Relaxed structures: Pm-3m HoTl(100) on P63/mmc Zr(0001)

10 cells of HoTl(100) on 15 of Zr(0001), with [03-1] along [7-5-20]; the film is strained by +0.8% and −3.0% in the plane and +2.6% along its normal. The learned potential PET-MAD placed the film on the substrate, for up to three pairs of terminations. DFT then relaxed up to 6 Å on each side of the interface, with the rest of the substrate held and the rest of the film rigid, and the same atoms of each slab alone.

The interface (40 Ho, 40 Tl and 75 Zr atoms), relaxed in r2SCAN+rVV10:
155
Lattice="-3.2363 11.2109 0 -11.3271 -2.8027 0 0 0 40.32" pbc="T T F"
Zr -9.721 -1.869 6.976
Zr -11.339 0.934 6.976
Zr -8.102 0.934 6.976
Zr -4.866 0.934 6.976
Zr -1.63 0.934 6.976
Zr -12.957 3.737 6.976
Zr -9.721 3.737 6.976
Zr -6.484 3.737 6.976
Zr -3.248 3.737 6.976
Zr -11.339 6.539 6.976
Zr -8.102 6.539 6.976
Zr -4.866 6.539 6.976
Zr -9.721 9.342 6.976
Zr -6.484 9.342 6.976
Zr -3.248 9.342 6.976
Zr -11.326 -0.936 9.402
Zr -8.09 -0.936 9.402
Zr -4.854 -0.936 9.402
Zr -9.708 1.866 9.402
Zr -6.472 1.866 9.402
Zr -3.236 1.866 9.402
Zr -11.326 4.669 9.402
Zr -8.09 4.669 9.402
Zr -4.854 4.669 9.402
Zr -1.617 4.669 9.402
Zr -12.944 7.472 9.402
Zr -9.708 7.472 9.402
Zr -6.472 7.472 9.402
Zr -3.236 7.472 9.402
Zr -4.854 10.275 9.402
Zr -9.709 -1.868 12.01
Zr -11.327 0.934 12.01
Zr -8.091 0.934 12.01
Zr -4.855 0.934 12.01
Zr -1.618 0.934 12.01
Zr -12.945 3.737 12.01
Zr -9.709 3.737 12.01
Zr -6.473 3.737 12.01
Zr -3.236 3.737 12.01
Zr -11.327 6.54 12.01
Zr -8.091 6.54 12.01
Zr -4.855 6.54 12.01
Zr -9.709 9.342 12.01
Zr -6.473 9.342 12.01
Zr -3.236 9.342 12.01
Zr -11.263 -0.997 14.543
Zr -3.322 1.894 14.549
Zr -1.621 4.582 14.49
Zr -3.275 7.412 14.461
Zr -4.937 10.253 14.488
Zr -8.1 -0.902 14.627
Zr -9.666 1.923 14.622
Zr -11.248 4.703 14.628
Zr -8.119 4.706 14.642
Zr -4.884 4.719 14.618
Zr -12.854 7.473 14.595
Zr -9.729 7.498 14.626
Zr -4.854 -0.865 14.715
Zr -6.486 1.914 14.674
Zr -6.482 7.529 14.694
Zr -3.205 9.342 16.744
Zr -1.609 0.953 16.831
Zr -12.911 3.722 16.795
Zr -11.311 0.901 16.917
Zr -3.14 3.774 17.035
Zr -6.496 3.939 17.142
Zr -8.132 6.608 17.115
Zr -9.724 9.3 17.119
Zr -9.755 -1.946 17.203
Zr -8.094 0.842 17.196
Zr -4.702 6.666 17.179
Zr -4.818 1.182 17.278
Zr -6.351 9.543 17.281
Zr -9.724 3.612 17.384
Zr -11.399 6.429 17.406
Ho -3.224 9.582 19.64
Ho -2.175 1.511 19.732
Ho -12.41 3.628 19.724
Ho -10.257 0.545 19.806
Ho -5.091 -0.648 19.939
Ho -7.17 2.474 19.888
Ho -4.295 4.58 19.858
Ho -6.315 7.551 19.928
Ho -11.365 8.702 19.927
Ho -9.291 5.614 19.959
Tl -10.855 -1.975 21.64
Tl -12.016 6.151 21.64
Tl -9.879 3.079 21.695
Tl -1.585 3.944 21.676
Tl -3.616 7.08 21.684
Tl -5.672 10.127 21.699
Tl -7.756 0.029 21.838
Tl -4.6 1.962 21.77
Tl -6.746 5.023 21.883
Tl -8.858 8.126 21.939
Ho -5.097 -0.525 23.689
Ho -10.368 0.572 23.66
Ho -2.019 1.397 23.667
Ho -7.26 2.532 23.7
Ho -12.43 3.66 23.659
Ho -4.106 4.494 23.666
Ho -9.41 5.586 23.697
Ho -6.203 7.597 23.68
Ho -11.515 8.685 23.674
Ho -3.168 9.54 23.671
Tl -10.799 -1.952 25.616
Tl -7.724 0.009 25.616
Tl -4.649 1.971 25.616
Tl -9.828 3.092 25.616
Tl -1.575 3.933 25.616
Tl -6.753 5.054 25.616
Tl -11.931 6.176 25.616
Tl -3.679 7.016 25.616
Tl -8.857 8.137 25.616
Tl -5.782 10.099 25.616
Ho -5.135 -0.551 27.53
Ho -10.313 0.57 27.53
Ho -2.061 1.411 27.53
Ho -7.239 2.532 27.53
Ho -12.417 3.653 27.53
Ho -4.164 4.494 27.53
Ho -9.342 5.615 27.53
Ho -6.268 7.577 27.53
Ho -11.446 8.698 27.53
Ho -3.193 9.539 27.53
Tl -10.794 -1.949 29.509
Tl -7.719 0.013 29.509
Tl -4.645 1.975 29.509
Tl -9.823 3.096 29.509
Tl -1.57 3.937 29.509
Tl -6.748 5.058 29.509
Tl -11.927 6.179 29.509
Tl -3.674 7.02 29.509
Tl -8.852 8.141 29.509
Tl -5.777 10.103 29.509
Ho -5.134 -0.552 31.4
Ho -10.312 0.569 31.4
Ho -2.059 1.41 31.4
Ho -7.237 2.531 31.4
Ho -12.415 3.652 31.4
Ho -4.163 4.493 31.4
Ho -9.341 5.614 31.4
Ho -6.266 7.576 31.4
Ho -11.444 8.697 31.4
Ho -3.192 9.538 31.4
Tl -10.796 -1.957 33.178
Tl -7.721 0.005 33.178
Tl -4.647 1.967 33.178
Tl -9.825 3.088 33.178
Tl -1.572 3.929 33.178
Tl -6.75 5.05 33.178
Tl -11.928 6.171 33.178
Tl -3.676 7.012 33.178
Tl -8.854 8.133 33.178
Tl -5.779 10.095 33.178

The strained slab of Pm-3m HoTl(100) alone (40 Ho and 40 Tl atoms), relaxed in r2SCAN+rVV10:
80
Lattice="-3.2363 11.2109 0 -11.3271 -2.8027 0 0 0 26.88" pbc="T T F"
Ho -5.125 -0.53 6.946
Ho -10.302 0.592 6.95
Ho -2.05 1.432 6.948
Ho -12.41 3.674 6.947
Ho -4.156 4.516 6.949
Ho -9.334 5.637 6.949
Ho -6.259 7.599 6.947
Ho -3.186 9.56 6.949
Ho -7.229 2.555 6.95
Ho -11.437 8.719 6.95
Tl -10.79 -1.931 8.714
Tl -7.713 0.031 8.714
Tl -4.639 1.992 8.712
Tl -9.821 3.115 8.714
Tl -1.566 3.955 8.713
Tl -6.745 5.078 8.714
Tl -11.924 6.196 8.714
Tl -3.671 7.038 8.714
Tl -8.847 8.16 8.713
Tl -5.775 10.121 8.714
Ho -5.126 -0.529 10.685
Ho -10.303 0.592 10.684
Ho -2.052 1.433 10.685
Ho -7.23 2.554 10.684
Ho -12.409 3.674 10.685
Ho -4.156 4.515 10.684
Ho -9.334 5.637 10.684
Ho -6.259 7.599 10.685
Ho -11.437 8.719 10.684
Ho -3.185 9.561 10.685
Tl -10.79 -1.93 12.588
Tl -7.715 0.032 12.588
Tl -4.641 1.994 12.588
Tl -9.819 3.115 12.588
Tl -1.566 3.956 12.588
Tl -6.745 5.077 12.588
Tl -11.923 6.198 12.588
Tl -3.67 7.039 12.588
Tl -8.848 8.16 12.588
Tl -5.774 10.122 12.588
Ho -5.126 -0.529 14.502
Ho -10.305 0.592 14.502
Ho -2.052 1.433 14.502
Ho -7.23 2.554 14.502
Ho -12.408 3.675 14.502
Ho -4.155 4.516 14.502
Ho -9.334 5.637 14.502
Ho -6.259 7.599 14.502
Ho -11.437 8.72 14.502
Ho -3.185 9.561 14.502
Tl -10.785 -1.927 16.481
Tl -7.711 0.035 16.481
Tl -4.636 1.997 16.481
Tl -9.814 3.118 16.481
Tl -1.562 3.959 16.481
Tl -6.74 5.08 16.481
Tl -11.918 6.201 16.481
Tl -3.665 7.042 16.481
Tl -8.843 8.163 16.481
Tl -5.769 10.125 16.481
Ho -5.125 -0.53 18.372
Ho -10.303 0.592 18.372
Ho -2.05 1.432 18.372
Ho -7.228 2.553 18.372
Ho -12.407 3.675 18.372
Ho -4.154 4.515 18.372
Ho -9.332 5.636 18.372
Ho -6.258 7.598 18.372
Ho -11.436 8.719 18.372
Ho -3.183 9.56 18.372
Tl -10.787 -1.935 20.15
Tl -7.713 0.027 20.15
Tl -4.638 1.989 20.15
Tl -9.816 3.11 20.15
Tl -1.564 3.951 20.15
Tl -6.742 5.072 20.15
Tl -11.92 6.193 20.15
Tl -3.667 7.034 20.15
Tl -8.845 8.155 20.15
Tl -5.771 10.117 20.15

The interface (40 Ho, 40 Tl and 75 Zr atoms), relaxed in r2SCAN+rVV10:
155
Lattice="-3.2363 11.2109 0 -11.3271 -2.8027 0 0 0 40.32" pbc="T T F"
Zr -9.721 -1.869 7.07
Zr -11.339 0.934 7.07
Zr -8.102 0.934 7.07
Zr -4.866 0.934 7.07
Zr -1.63 0.934 7.07
Zr -12.957 3.737 7.07
Zr -9.721 3.737 7.07
Zr -6.484 3.737 7.07
Zr -3.248 3.737 7.07
Zr -11.339 6.539 7.07
Zr -8.102 6.539 7.07
Zr -4.866 6.539 7.07
Zr -9.721 9.342 7.07
Zr -6.484 9.342 7.07
Zr -3.248 9.342 7.07
Zr -11.326 -0.936 9.497
Zr -8.09 -0.936 9.497
Zr -4.854 -0.936 9.497
Zr -9.708 1.866 9.497
Zr -6.472 1.866 9.497
Zr -3.236 1.866 9.497
Zr -11.326 4.669 9.497
Zr -8.09 4.669 9.497
Zr -4.854 4.669 9.497
Zr -1.617 4.669 9.497
Zr -12.944 7.472 9.497
Zr -9.708 7.472 9.497
Zr -6.472 7.472 9.497
Zr -3.236 7.472 9.497
Zr -4.854 10.275 9.497
Zr -9.709 -1.868 12.105
Zr -11.327 0.934 12.105
Zr -8.091 0.934 12.105
Zr -4.855 0.934 12.105
Zr -1.618 0.934 12.105
Zr -12.945 3.737 12.105
Zr -9.709 3.737 12.105
Zr -6.473 3.737 12.105
Zr -3.236 3.737 12.105
Zr -11.327 6.54 12.105
Zr -8.091 6.54 12.105
Zr -4.855 6.54 12.105
Zr -9.709 9.342 12.105
Zr -6.473 9.342 12.105
Zr -3.236 9.342 12.105
Zr -11.287 -0.943 14.581
Zr -3.261 1.848 14.615
Zr -1.592 4.617 14.58
Zr -3.205 7.391 14.631
Zr -12.939 7.48 14.623
Zr -4.816 10.218 14.605
Zr -4.864 -0.925 14.727
Zr -8.169 4.686 14.731
Zr -4.926 4.706 14.652
Zr -6.492 7.494 14.672
Zr -9.728 7.551 14.725
Zr -8.046 -0.881 14.821
Zr -9.682 1.892 14.828
Zr -6.515 1.877 14.768
Zr -11.327 4.678 14.753
Zr -1.594 0.898 17.016
Zr -3.319 3.774 17.046
Zr -9.781 -1.909 17.141
Zr -11.471 0.774 17.106
Zr -12.985 3.502 17.113
Zr -3.14 9.207 17.066
Zr -6.325 9.462 17.13
Zr -4.739 1.037 17.165
Zr -6.457 3.83 17.172
Zr -11.339 6.607 17.178
Zr -8.067 6.592 17.177
Zr -4.88 6.651 17.157
Zr -9.77 3.781 17.376
Zr -9.606 9.368 17.381
Zr -8.118 0.944 17.461
Tl -2.499 2.303 19.492
Tl -12.751 5.043 19.521
Tl -4.624 5.042 19.539
Tl -3.653 10.763 19.48
Tl -6.904 8.152 19.597
Tl -8.435 -1.538 19.718
Tl -5.866 0.257 19.713
Tl -10.54 1.721 19.652
Tl -9.73 6.537 19.697
Tl -7.827 3.353 19.751
Ho -4.135 7.958 21.043
Ho -1.985 4.97 21.131
Ho -3.024 -0.259 21.181
Ho -11.268 -0.871 21.348
Ho -5.059 2.722 21.441
Ho -7.078 5.768 21.508
Ho -12.476 7.323 21.5
Ho -10.433 4.185 21.56
Ho -9.178 8.938 21.609
Ho -8.224 0.93 21.695
Tl -3.749 10.473 23.346
Tl -10.879 1.539 23.434
Tl -2.486 2.347 23.355
Tl -13.031 4.61 23.365
Tl -4.495 5.425 23.351
Tl -6.566 8.472 23.378
Tl -8.674 -1.591 23.508
Tl -5.507 0.334 23.459
Tl -7.703 3.457 23.499
Tl -9.79 6.533 23.504
Ho -11.254 -1.027 25.307
Ho -3.001 -0.186 25.307
Ho -8.179 0.935 25.307
Ho -5.105 2.897 25.307
Ho -10.283 4.018 25.307
Ho -2.03 4.859 25.307
Ho -7.208 5.98 25.307
Ho -12.387 7.101 25.307
Ho -4.134 7.942 25.307
Ho -9.312 9.063 25.307
Tl -8.665 -1.588 27.222
Tl -5.59 0.374 27.222
Tl -10.768 1.495 27.222
Tl -2.516 2.336 27.222
Tl -7.694 3.457 27.222
Tl -12.872 4.578 27.222
Tl -4.619 5.419 27.222
Tl -9.798 6.54 27.222
Tl -6.723 8.502 27.222
Tl -3.649 10.464 27.222
Ho -11.253 -1.03 29.172
Ho -3 -0.189 29.172
Ho -8.178 0.932 29.172
Ho -5.104 2.894 29.172
Ho -10.282 4.015 29.172
Ho -2.029 4.856 29.172
Ho -7.207 5.977 29.172
Ho -12.385 7.098 29.172
Ho -4.133 7.939 29.172
Ho -9.311 9.06 29.172
Tl -8.665 -1.591 31.233
Tl -5.591 0.371 31.233
Tl -10.769 1.492 31.233
Tl -2.516 2.333 31.233
Tl -7.694 3.454 31.233
Tl -12.872 4.575 31.233
Tl -4.62 5.416 31.233
Tl -9.798 6.537 31.233
Tl -6.723 8.499 31.233
Tl -3.649 10.461 31.233
Ho -11.256 -1.036 33.049
Ho -3.003 -0.195 33.049
Ho -8.181 0.926 33.049
Ho -5.107 2.888 33.049
Ho -10.285 4.009 33.049
Ho -2.032 4.85 33.049
Ho -7.211 5.971 33.049
Ho -12.389 7.092 33.049
Ho -4.136 7.933 33.049
Ho -9.314 9.054 33.049

The strained slab of Pm-3m HoTl(100) alone (40 Ho and 40 Tl atoms), relaxed in r2SCAN+rVV10:
80
Lattice="-3.2363 11.2109 0 -11.3271 -2.8027 0 0 0 26.88" pbc="T T F"
Tl -8.647 -1.585 6.793
Tl -5.605 0.381 6.805
Tl -10.771 1.497 6.791
Tl -2.517 2.334 6.793
Tl -7.677 3.454 6.804
Tl -12.869 4.577 6.788
Tl -4.637 5.422 6.805
Tl -9.8 6.544 6.792
Tl -6.71 8.5 6.801
Tl -3.667 10.461 6.794
Ho -11.253 -1.03 8.57
Ho -3.007 -0.182 8.585
Ho -8.184 0.937 8.591
Ho -5.103 2.899 8.597
Ho -10.284 4.019 8.574
Ho -2.029 4.86 8.573
Ho -7.214 5.981 8.593
Ho -12.391 7.103 8.57
Ho -4.131 7.94 8.59
Ho -9.308 9.061 8.585
Tl -8.667 -1.59 10.477
Tl -5.594 0.373 10.482
Tl -10.773 1.495 10.476
Tl -2.507 2.34 10.478
Tl -7.699 3.46 10.482
Tl -12.867 4.58 10.477
Tl -4.615 5.422 10.483
Tl -9.807 6.541 10.478
Tl -6.72 8.506 10.48
Tl -3.646 10.469 10.477
Ho -11.255 -1.026 12.412
Ho -3.002 -0.185 12.412
Ho -8.18 0.936 12.412
Ho -5.106 2.898 12.412
Ho -10.284 4.019 12.412
Ho -2.031 4.86 12.412
Ho -7.209 5.981 12.412
Ho -12.387 7.102 12.412
Ho -4.135 7.943 12.412
Ho -9.313 9.064 12.412
Tl -8.666 -1.586 14.326
Tl -5.591 0.375 14.326
Tl -10.769 1.497 14.326
Tl -2.517 2.337 14.326
Tl -7.695 3.458 14.326
Tl -12.873 4.58 14.326
Tl -4.62 5.42 14.326
Tl -9.798 6.541 14.326
Tl -6.724 8.503 14.326
Tl -3.649 10.465 14.326
Ho -11.254 -1.029 16.276
Ho -3.001 -0.188 16.276
Ho -8.179 0.933 16.276
Ho -5.104 2.895 16.276
Ho -10.283 4.016 16.276
Ho -2.03 4.857 16.276
Ho -7.208 5.978 16.276
Ho -12.386 7.099 16.276
Ho -4.134 7.94 16.276
Ho -9.312 9.061 16.276
Tl -8.666 -1.59 18.338
Tl -5.592 0.372 18.338
Tl -10.77 1.493 18.338
Tl -2.517 2.334 18.338
Tl -7.695 3.455 18.338
Tl -12.873 4.576 18.338
Tl -4.621 5.417 18.338
Tl -9.799 6.538 18.338
Tl -6.724 8.5 18.338
Tl -3.65 10.462 18.338
Ho -11.257 -1.035 20.153
Ho -3.004 -0.194 20.153
Ho -8.182 0.927 20.153
Ho -5.108 2.889 20.153
Ho -10.286 4.01 20.153
Ho -2.033 4.851 20.153
Ho -7.211 5.972 20.153
Ho -12.39 7.093 20.153
Ho -4.137 7.934 20.153
Ho -9.315 9.055 20.153
